Relaxed surfaces of FeSn2 (P6222)

Miller indices refer to the conventional cell with roughly a = 5.4 Å, c = 13.7 Å. A slab's termination, or an adsorbate's site, needn't be the most stable one. Unless it was free, the lattice is the bulk crystal's, which may come from another functional.

A (10-11) slab (18 Fe and 36 Sn atoms, net moment 43.6 μB), relaxed in r2SCAN:
54
Lattice="5.4013 0 0 2.7007 14.7327 0 0 0 27.0654" pbc="T T F"
Sn 6.766 8.647 7.145
Sn 5.377 2.64 7.309
Sn 1.406 5.617 7.392
Fe 2.733 2.912 7.814
Sn 2.687 0.279 8.1
Sn 6.771 11.991 8.114
Sn 4.012 9.693 8.631
Fe 4.018 12.407 8.631
Sn 4.049 5.017 8.866
Fe 5.474 7.378 9.215
Fe 2.644 7.343 9.262
Sn 2.684 14.528 9.685
Fe 4.031 2.2 9.854
Sn 1.326 2.948 10.115
Sn 6.796 9.382 10.497
Fe 2.716 11.733 10.648
Sn 5.427 12.492 10.905
Sn 1.329 5.783 11.09
Sn 4.063 7.427 11.623
Sn 2.697 0.658 11.736
Fe 5.397 1.425 12.032
Sn 4.065 3.937 11.986
Sn 4.05 10.243 12.595
Sn 2.689 13.493 12.727
Fe 6.744 11.026 12.855
Sn 1.321 3.404 13.535
Fe 2.712 5.861 13.533
Fe 5.394 5.861 13.533
Sn 6.722 8.319 13.53
Fe 1.342 0.697 14.21
Sn 5.39 12.962 14.338
Sn 4.05 1.479 14.471
Fe 5.397 10.297 15.034
Sn 4.065 7.786 15.08
Sn 2.697 11.065 15.329
Sn 4.063 4.295 15.443
Sn 1.329 5.939 15.976
Sn 2.727 13.963 16.16
Fe 5.417 14.722 16.417
Sn 1.394 2.34 16.569
Sn 6.728 8.775 16.95
Fe 4.031 9.523 17.211
Sn 5.385 11.928 17.381
Fe 2.644 4.379 17.804
Fe 5.474 4.345 17.851
Sn 4.049 6.706 18.199
Sn 4.012 2.029 18.435
Fe 6.719 14.048 18.434
Sn 2.687 11.444 18.966
Sn 4.071 14.464 18.952
Fe 2.733 8.811 19.252
Sn 1.406 6.105 19.673
Sn 5.377 9.082 19.756
Sn 1.365 3.075 19.921

A (0001) slab (12 Fe and 24 Sn atoms, net moment 28.9 μB), relaxed in r2SCAN:
36
Lattice="5.4013 0 0 0 9.3554 0 0 0 28.2504" pbc="T T F"
Sn 2.602 6.12 7.184
Sn 0.098 7.913 7.184
Sn 5.373 4.765 8.531
Sn 2.729 9.268 8.531
Fe 2.678 4.706 9.505
Fe 0.023 9.327 9.505
Fe 4.051 2.339 9.579
Fe 1.35 7.017 9.603
Sn 1.35 2.339 9.74
Sn 4.051 7.017 10.234
Sn 4.082 0.806 11.825
Sn 4.02 3.871 11.825
Sn 1.318 5.415 11.797
Sn 1.382 8.618 11.797
Sn 4.051 7.017 13.271
Sn 1.35 2.339 13.408
Fe 0.011 0 14.125
Fe 2.732 0 14.125
Fe 2.689 4.678 14.125
Fe 5.37 4.678 14.125
Sn 1.35 7.017 14.843
Sn 4.051 2.339 14.979
Sn 4.02 5.484 16.426
Sn 4.082 8.549 16.426
Sn 1.382 0.738 16.454
Sn 1.318 3.94 16.454
Sn 4.051 2.339 18.016
Sn 1.35 7.017 18.51
Fe 1.35 2.339 18.647
Fe 0.023 0.028 18.745
Fe 2.678 4.649 18.745
Fe 4.051 7.017 18.671
Sn 2.729 0.087 19.719
Sn 5.373 4.59 19.719
Sn 0.098 1.443 21.066
Sn 2.602 3.235 21.066

A (10-10) slab (18 Fe and 36 Sn atoms, net moment 42.8 μB), relaxed in r2SCAN with the first 18 atoms held:
54
Lattice="5.4013 0 0 0 13.9704 0 0 0 27.5415" pbc="T T F"
Sn 4.065 6.985 11.818
Sn 1.336 11.642 11.818
Fe 0 0 12.589
Sn 2.701 0.821 12.589
Sn 2.701 3.835 12.589
Fe 0 4.657 12.589
Fe 0 9.314 12.589
Fe 2.701 9.314 12.589
Sn 1.336 6.985 13.361
Sn 4.065 11.642 13.361
Sn 0 2.328 14.132
Fe 4.051 0 14.928
Fe 1.35 4.657 14.928
Sn 4.051 5.478 14.928
Sn 4.051 8.492 14.928
Sn 1.35 10.135 14.928
Sn 1.35 13.149 14.928
Sn 2.701 2.328 15.724
Sn 1.422 7.203 6.91
Sn 3.979 11.424 6.91
Sn 0.016 0.328 7.712
Sn 5.385 4.329 7.712
Fe 2.693 4.758 8.113
Fe 0 9.314 8.07
Fe 2.708 13.87 8.113
Fe 2.701 9.314 8.157
Sn 4.064 7.022 8.508
Sn 1.338 11.605 8.508
Sn 2.701 2.328 9.167
Fe 1.372 0.006 10.273
Fe 4.029 4.651 10.273
Sn 1.302 5.477 10.304
Sn 1.316 8.45 10.315
Sn 4.085 10.177 10.315
Sn 4.099 13.15 10.304
Sn 0 2.328 10.941
Sn 1.374 6.986 16.577
Sn 4.027 11.641 16.577
Fe 2.688 0.015 17.195
Sn 5.357 0.813 17.224
Sn 0.044 3.844 17.224
Fe 2.713 4.642 17.195
Fe 0 9.314 17.293
Fe 2.701 9.314 17.265
Sn 4.021 7.038 18.221
Sn 1.381 11.589 18.221
Sn 2.701 2.328 18.949
Fe 1.38 0.043 19.346
Fe 4.021 4.614 19.346
Sn 1.366 5.236 19.705
Sn 1.377 8.521 19.658
Sn 4.025 10.106 19.658
Sn 4.035 13.391 19.705
Sn 0 2.328 20.55

A (20-21) slab (30 Fe and 60 Sn atoms, net moment 71.6 μB), relaxed in r2SCAN:
90
Lattice="5.4013 0 0 2.7007 28.3296 0 0 0 25.7978" pbc="T T F"
Sn 1.378 6.55 6.944
Sn 5.408 3.563 7.251
Sn 4.136 18.625 7.576
Fe 2.731 3.834 7.735
Sn 3.926 10.679 7.676
Sn 2.309 15.464 7.889
Fe 6.912 18.001 7.859
Sn 4.094 21.8 8.133
Sn 2.665 1.314 8.423
Sn 6.851 23.4 8.392
Sn 4.025 6.061 8.451
Fe 2.659 8.39 8.538
Fe 5.364 8.419 8.455
Sn 6.809 26.602 8.931
Sn 5.352 13.506 8.963
Fe 2.645 12.997 9.145
Sn 1.305 10.636 9.229
Sn 6.847 20.188 9.296
Fe 4.048 27.295 9.343
Sn 5.38 16.759 9.654
Fe 4.011 3.459 9.872
Fe 2.747 17.594 9.914
Sn 1.303 4.234 9.985
Sn 4.066 24.649 10.03
Sn 5.348 1.089 10.137
Sn 1.287 7.163 10.511
Fe 2.76 22.221 10.627
Fe 5.457 22.24 10.597
Sn 4.036 8.89 10.804
Sn 2.707 15.02 10.92
Sn 4.092 19.805 10.869
Sn 4.044 11.834 11.244
Fe 1.34 12.612 11.352
Fe 2.742 26.812 11.459
Sn 5.461 27.609 11.593
Sn 4.062 5.515 11.676
Sn 6.824 24.409 11.658
Sn 2.677 2.275 11.985
Fe 5.376 3.044 12.135
Fe 4.106 17.156 12.094
Sn 6.785 18.036 12.244
Sn 1.296 10.061 12.431
Sn 5.422 14.746 12.49
Sn 6.809 20.983 12.755
Fe 2.675 7.641 12.899
Fe 5.377 7.641 12.899
Sn 4.108 22.627 13.043
Sn 5.423 0.537 13.308
Sn 1.296 5.221 13.367
Sn 4.085 25.575 13.554
Fe 5.376 12.238 13.662
Fe 6.808 26.455 13.704
Sn 2.678 13.008 13.813
Sn 4.062 9.767 14.121
Sn 4.124 19.201 14.141
Sn 2.76 16.003 14.205
Fe 5.443 16.799 14.339
Fe 1.34 2.67 14.446
Sn 4.045 3.448 14.552
Sn 2.707 0.262 14.877
Sn 6.792 23.806 14.93
Sn 4.035 6.392 14.993
Fe 2.757 21.371 15.202
Fe 5.462 21.39 15.171
Sn 1.287 8.12 15.286
Sn 5.349 14.193 15.662
Sn 1.303 11.049 15.812
Sn 6.767 18.962 15.769
Fe 4.011 11.823 15.926
Fe 5.449 26.018 15.885
Sn 2.681 26.852 16.144
Fe 6.749 16.317 16.456
Sn 4.147 23.423 16.503
Sn 1.306 4.646 16.568
Fe 2.646 2.286 16.652
Sn 5.354 1.777 16.834
Sn 4.109 17.01 16.868
Fe 2.659 6.893 17.259
Fe 5.364 6.863 17.342
Sn 4.025 9.222 17.345
Sn 2.666 13.969 17.378
Sn 4.152 20.21 17.406
Sn 6.795 21.81 17.666
Fe 4.212 25.61 17.94
Sn 5.014 28.148 17.906
Sn 3.926 4.604 18.122
Fe 2.731 11.448 18.063
Sn 6.837 24.986 18.222
Sn 5.408 11.721 18.546
Sn 1.378 8.733 18.852
